Relaxed structures from a DFT study of RuO4 adsorbed on Ru(10-11)

They can include metastable forms and reference structures, such as a clean host or a free molecule. Learned potentials proposed many of the starting structures, and made any amorphous part.

A slab (O4Ru57), relaxed in rev-vdW-DF2 with the first 28 atoms held:
61
Lattice="9.7555 0 0 -4.8777 9.4871 0 0 0 22.5" pbc="T T F"
Ru 3.493 0 6
Ru 8.371 1.355 6
Ru 3.493 2.711 6
Ru -1.385 4.066 6
Ru 3.493 5.421 6
Ru -1.385 6.777 6
Ru 3.493 8.132 6
Ru 0.866 0 6.343
Ru 5.743 1.355 6.343
Ru 0.866 2.711 6.343
Ru 5.744 4.066 6.343
Ru 0.866 5.421 6.343
Ru 5.744 6.777 6.343
Ru 0.866 8.132 6.343
Ru 7.241 0 8.058
Ru 2.363 1.355 8.058
Ru 7.241 2.711 8.058
Ru 2.363 4.066 8.058
Ru -2.515 5.421 8.058
Ru 2.363 6.777 8.058
Ru -2.515 8.132 8.058
Ru 4.614 0 8.401
Ru -0.264 1.355 8.401
Ru 4.614 2.711 8.401
Ru -0.264 4.066 8.401
Ru 4.614 5.421 8.401
Ru -0.264 6.777 8.401
Ru 4.614 8.132 8.401
Ru 1.212 0.004 10.149
Ru 1.236 2.73 10.148
Ru 6.11 4.07 10.116
Ru 1.235 5.415 10.147
Ru 6.119 1.361 10.166
Ru 6.117 6.783 10.168
Ru 1.207 8.139 10.151
Ru 8.346 0.012 10.477
Ru 3.456 1.338 10.462
Ru 8.346 2.72 10.48
Ru 3.487 4.072 10.465
Ru -1.407 5.418 10.484
Ru 3.455 6.805 10.463
Ru -1.414 8.128 10.476
Ru 0.16 1.37 12.143
Ru 4.974 2.63 12.11
Ru 4.971 5.51 12.106
Ru 0.159 6.774 12.145
Ru 5.009 8.159 12.117
Ru 0.133 9.469 12.116
Ru 0.21 4.071 12.152
Ru 2.334 8.179 12.421
Ru -2.544 9.45 12.419
Ru 7.23 1.351 12.546
Ru 7.301 4.069 12.52
Ru -2.53 6.787 12.547
Ru 2.338 2.681 12.571
Ru 2.341 5.459 12.57
O 3.912 2.708 13.836
O 3.916 5.441 13.838
O 6.998 2.705 14.027
O -2.759 5.433 14.032
Ru 5.395 4.074 14.092

A slab (O4Ru57), relaxed in rev-vdW-DF2 with the first 28 atoms held:
61
Lattice="9.7555 0 0 -4.8777 9.4871 0 0 0 22.5" pbc="T T F"
Ru 3.493 0 6
Ru 8.371 1.355 6
Ru 3.493 2.711 6
Ru -1.385 4.066 6
Ru 3.493 5.421 6
Ru -1.385 6.777 6
Ru 3.493 8.132 6
Ru 0.866 0 6.343
Ru 5.743 1.355 6.343
Ru 0.866 2.711 6.343
Ru 5.744 4.066 6.343
Ru 0.866 5.421 6.343
Ru 5.744 6.777 6.343
Ru 0.866 8.132 6.343
Ru 7.241 0 8.058
Ru 2.363 1.355 8.058
Ru 7.241 2.711 8.058
Ru 2.363 4.066 8.058
Ru -2.515 5.421 8.058
Ru 2.363 6.777 8.058
Ru -2.515 8.132 8.058
Ru 4.614 0 8.401
Ru -0.264 1.355 8.401
Ru 4.614 2.711 8.401
Ru -0.264 4.066 8.401
Ru 4.614 5.421 8.401
Ru -0.264 6.777 8.401
Ru 4.614 8.132 8.401
Ru 1.211 0.011 10.145
Ru 6.121 1.348 10.136
Ru 1.217 2.721 10.119
Ru 6.136 4.072 10.139
Ru 1.214 5.421 10.121
Ru 6.121 6.794 10.137
Ru 1.21 8.134 10.146
Ru 8.338 0.011 10.488
Ru 3.469 1.362 10.487
Ru -1.384 2.707 10.476
Ru 3.469 4.071 10.481
Ru -1.387 5.432 10.476
Ru 3.467 6.78 10.489
Ru -1.422 8.132 10.485
Ru 0.166 1.379 12.136
Ru 5.012 2.676 12.092
Ru 0.214 4.071 12.137
Ru 5.009 5.469 12.097
Ru 0.165 6.767 12.135
Ru 5.001 8.161 12.124
Ru 0.124 9.468 12.123
Ru 2.335 8.174 12.414
Ru -2.54 9.457 12.414
Ru 7.238 1.378 12.467
Ru 7.239 4.075 12.549
Ru -2.516 6.767 12.468
Ru 2.389 2.616 12.673
Ru 2.385 5.53 12.682
O 6.153 2.729 13.744
O 6.157 5.424 13.745
Ru 4.293 4.068 14.188
O 3.054 2.684 14.425
O 3.061 5.462 14.426

A slab (O4Ru57), relaxed in rev-vdW-DF2 with the first 28 atoms held:
61
Lattice="9.7555 0 0 -4.8777 9.4871 0 0 0 22.5" pbc="T T F"
Ru 3.493 0 6
Ru 8.371 1.355 6
Ru 3.493 2.711 6
Ru -1.385 4.066 6
Ru 3.493 5.421 6
Ru -1.385 6.777 6
Ru 3.493 8.132 6
Ru 0.866 0 6.343
Ru 5.743 1.355 6.343
Ru 0.866 2.711 6.343
Ru 5.744 4.066 6.343
Ru 0.866 5.421 6.343
Ru 5.744 6.777 6.343
Ru 0.866 8.132 6.343
Ru 7.241 0 8.058
Ru 2.363 1.355 8.058
Ru 7.241 2.711 8.058
Ru 2.363 4.066 8.058
Ru -2.515 5.421 8.058
Ru 2.363 6.777 8.058
Ru -2.515 8.132 8.058
Ru 4.614 0 8.401
Ru -0.264 1.355 8.401
Ru 4.614 2.711 8.401
Ru -0.264 4.066 8.401
Ru 4.614 5.421 8.401
Ru -0.264 6.777 8.401
Ru 4.614 8.132 8.401
Ru 1.222 0.001 10.132
Ru 1.21 2.718 10.13
Ru 6.087 4.08 10.145
Ru 1.237 5.417 10.142
Ru 6.104 6.782 10.128
Ru 6.097 1.352 10.151
Ru 1.239 8.159 10.161
Ru 8.362 0.025 10.463
Ru 3.477 1.339 10.515
Ru 8.33 2.719 10.481
Ru 3.476 4.049 10.458
Ru -1.405 5.454 10.503
Ru 3.489 6.78 10.462
Ru -1.386 8.145 10.514
Ru 0.095 1.394 12.127
Ru 5.003 2.733 12.135
Ru 0.106 4.046 12.126
Ru 5.013 5.421 12.123
Ru 5.035 8.108 12.12
Ru 0.189 6.767 12.151
Ru 5.047 0.017 12.255
Ru 7.26 1.391 12.426
Ru 2.319 2.756 12.398
Ru 7.215 4.045 12.411
Ru 2.292 0.122 12.501
Ru 2.363 5.415 12.473
Ru 2.431 8.072 12.475
Ru -2.476 6.678 12.623
O 1.497 6.741 13.704
Ru -1.234 8.362 14.247
O 0.348 9.295 14.213
O 2.279 0.079 14.45
O -1.934 6.663 14.48

A slab (O4Ru57), relaxed in rev-vdW-DF2 with the first 28 atoms held:
61
Lattice="9.7555 0 0 -4.8777 9.4871 0 0 0 22.5" pbc="T T F"
Ru 3.493 0 6
Ru 8.371 1.355 6
Ru 3.493 2.711 6
Ru -1.385 4.066 6
Ru 3.493 5.421 6
Ru -1.385 6.777 6
Ru 3.493 8.132 6
Ru 0.866 0 6.343
Ru 5.743 1.355 6.343
Ru 0.866 2.711 6.343
Ru 5.744 4.066 6.343
Ru 0.866 5.421 6.343
Ru 5.744 6.777 6.343
Ru 0.866 8.132 6.343
Ru 7.241 0 8.058
Ru 2.363 1.355 8.058
Ru 7.241 2.711 8.058
Ru 2.363 4.066 8.058
Ru -2.515 5.421 8.058
Ru 2.363 6.777 8.058
Ru -2.515 8.132 8.058
Ru 4.614 0 8.401
Ru -0.264 1.355 8.401
Ru 4.614 2.711 8.401
Ru -0.264 4.066 8.401
Ru 4.614 5.421 8.401
Ru -0.264 6.777 8.401
Ru 4.614 8.132 8.401
Ru 6.101 1.362 10.117
Ru 1.246 2.761 10.139
Ru 6.092 4.073 10.145
Ru 1.236 5.434 10.141
Ru 6.114 6.778 10.139
Ru 1.213 8.137 10.148
Ru -3.633 9.45 10.135
Ru 3.47 1.36 10.463
Ru 8.344 2.721 10.461
Ru 3.476 4.099 10.469
Ru -1.405 5.409 10.512
Ru 3.469 6.803 10.509
Ru -1.402 8.113 10.471
Ru 3.468 9.484 10.466
Ru 0.187 1.363 12.027
Ru 4.973 2.754 12.128
Ru 5.044 5.417 12.145
Ru 0.171 6.792 12.147
Ru 0.091 9.459 12.129
Ru 0.101 4.072 12.234
Ru 4.979 8.137 12.242
Ru 2.342 5.393 12.427
Ru -2.539 6.816 12.425
Ru 2.38 0.016 12.482
Ru 7.105 1.362 12.508
Ru 2.388 2.71 12.492
Ru 7.249 4.091 12.554
Ru 2.375 8.12 12.553
O 1.345 1.373 13.734
O -0.996 3.447 13.784
O 3.881 8.773 13.781
Ru 8.926 1.371 14.178
O 7.085 1.364 14.421

A slab (O4Ru57), relaxed in rev-vdW-DF2 with the first 28 atoms held:
61
Lattice="9.7555 0 0 -4.8777 9.4871 0 0 0 22.5" pbc="T T F"
Ru 3.493 0 6
Ru 8.371 1.355 6
Ru 3.493 2.711 6
Ru -1.385 4.066 6
Ru 3.493 5.421 6
Ru -1.385 6.777 6
Ru 3.493 8.132 6
Ru 0.866 0 6.343
Ru 5.743 1.355 6.343
Ru 0.866 2.711 6.343
Ru 5.744 4.066 6.343
Ru 0.866 5.421 6.343
Ru 5.744 6.777 6.343
Ru 0.866 8.132 6.343
Ru 7.241 0 8.058
Ru 2.363 1.355 8.058
Ru 7.241 2.711 8.058
Ru 2.363 4.066 8.058
Ru -2.515 5.421 8.058
Ru 2.363 6.777 8.058
Ru -2.515 8.132 8.058
Ru 4.614 0 8.401
Ru -0.264 1.355 8.401
Ru 4.614 2.711 8.401
Ru -0.264 4.066 8.401
Ru 4.614 5.421 8.401
Ru -0.264 6.777 8.401
Ru 4.614 8.132 8.401
Ru 6.145 1.424 10.141
Ru 1.211 2.715 10.136
Ru 6.109 4.074 10.129
Ru 1.251 8.109 10.105
Ru 1.227 0.012 10.161
Ru 1.219 5.42 10.158
Ru 6.098 6.787 10.177
Ru 3.452 1.386 10.435
Ru -1.398 8.093 10.433
Ru 8.332 0.011 10.496
Ru -1.397 2.736 10.485
Ru 3.477 4.069 10.501
Ru -1.413 5.438 10.517
Ru 3.467 6.764 10.476
Ru 4.984 0.016 11.889
Ru 0.148 4.044 12.15
Ru 5.036 5.449 12.142
Ru 4.954 8.135 12.124
Ru 0.127 1.368 12.152
Ru 4.972 2.739 12.221
Ru 0.144 6.761 12.194
Ru 7.207 4.063 12.424
Ru 2.375 5.38 12.423
Ru 2.364 2.689 12.547
Ru -2.492 6.753 12.543
Ru 2.345 8.074 12.475
Ru 2.296 0.033 12.564
Ru 7.206 1.32 12.616
O 3.87 2.037 13.722
O 0.865 7.682 13.873
O -2.005 8.215 13.886
Ru -0.22 9.397 14.111
O 6.329 0.856 14.229
